Relaxed crystal structures

RbMnZrF7 (Cmcm), relaxed in PBE:
{"group": "Cmcm", "cell": {"a": 6.727, "b": 11.187, "c": 8.389}, "sites": [["Rb", "4a", 0, 0, 0], ["Mn", "4c", 0, 0.3095, 0.25], ["Zr", "4c", 0, 0.69, 0.25], ["F", "4c", 0, 0.5055, 0.25], ["F", "8f", 0, 0.3018, 0.5067], ["F", "8g", 0.1831, 0.8457, 0.25], ["F", "8g", 0.199, 0.142, 0.25]]}

RbMnF4 (P4/mmm), relaxed in PBE:
{"group": "P4/mmm", "cell": {"a": 3.961, "c": 6.401}, "sites": [["Rb", "1d", 0.5, 0.5, 0.5], ["Mn", "1a", 0, 0, 0], ["F", "2f", 0, 0.5, 0], ["F", "2g", 0, 0, 0.2911]]}

MnF2 (Fd-3m), relaxed in PBE:
{"group": "Fd-3m", "origin": 2, "cell": {"a": 9.175}, "sites": [["Mn", "8a", 0.125, 0.125, 0.125], ["F", "16c", 0, 0, 0]]}

MnF4 (I4/mmm), relaxed in PBE:
{"group": "I4/mmm", "cell": {"a": 3.783, "c": 10.194}, "sites": [["Mn", "2a", 0, 0, 0], ["F", "4c", 0, 0.5, 0], ["F", "4e", 0, 0, 0.171]]}

ZrF3 (Pm-3m), relaxed in PBE:
{"group": "Pm-3m", "cell": {"a": 4.244}, "sites": [["Zr", "1a", 0, 0, 0], ["F", "3d", 0.5, 0, 0]]}

Zr2F7 (P21/m), relaxed in PBE:
{"group": "P2_1/m", "cell": {"a": 5.843, "b": 5.847, "c": 8.116, "beta": 103.37}, "sites": [["Zr", "2e", 0.1482, 0.25, 0.1884], ["Zr", "2e", 0.3223, 0.25, 0.7267], ["F", "2a", 0, 0, 0], ["F", "2e", 0.2704, 0.25, 0.4691], ["F", "2e", 0.3596, 0.25, 0.9831], ["F", "4f", 0.0835, 0.5141, 0.7079], ["F", "4f", 0.4115, 0.5155, 0.2534]]}

MnF (Pnma), relaxed in PBE:
{"group": "Pnma", "cell": {"a": 16.004, "b": 3.143, "c": 5.029}, "sites": [["Mn", "4c", 0.1627, 0.25, 0.0186], ["Mn", "4c", 0.3146, 0.25, 0.9286], ["F", "4c", 0.1217, 0.25, 0.6381], ["F", "4c", 0.4153, 0.25, 0.6333]]}
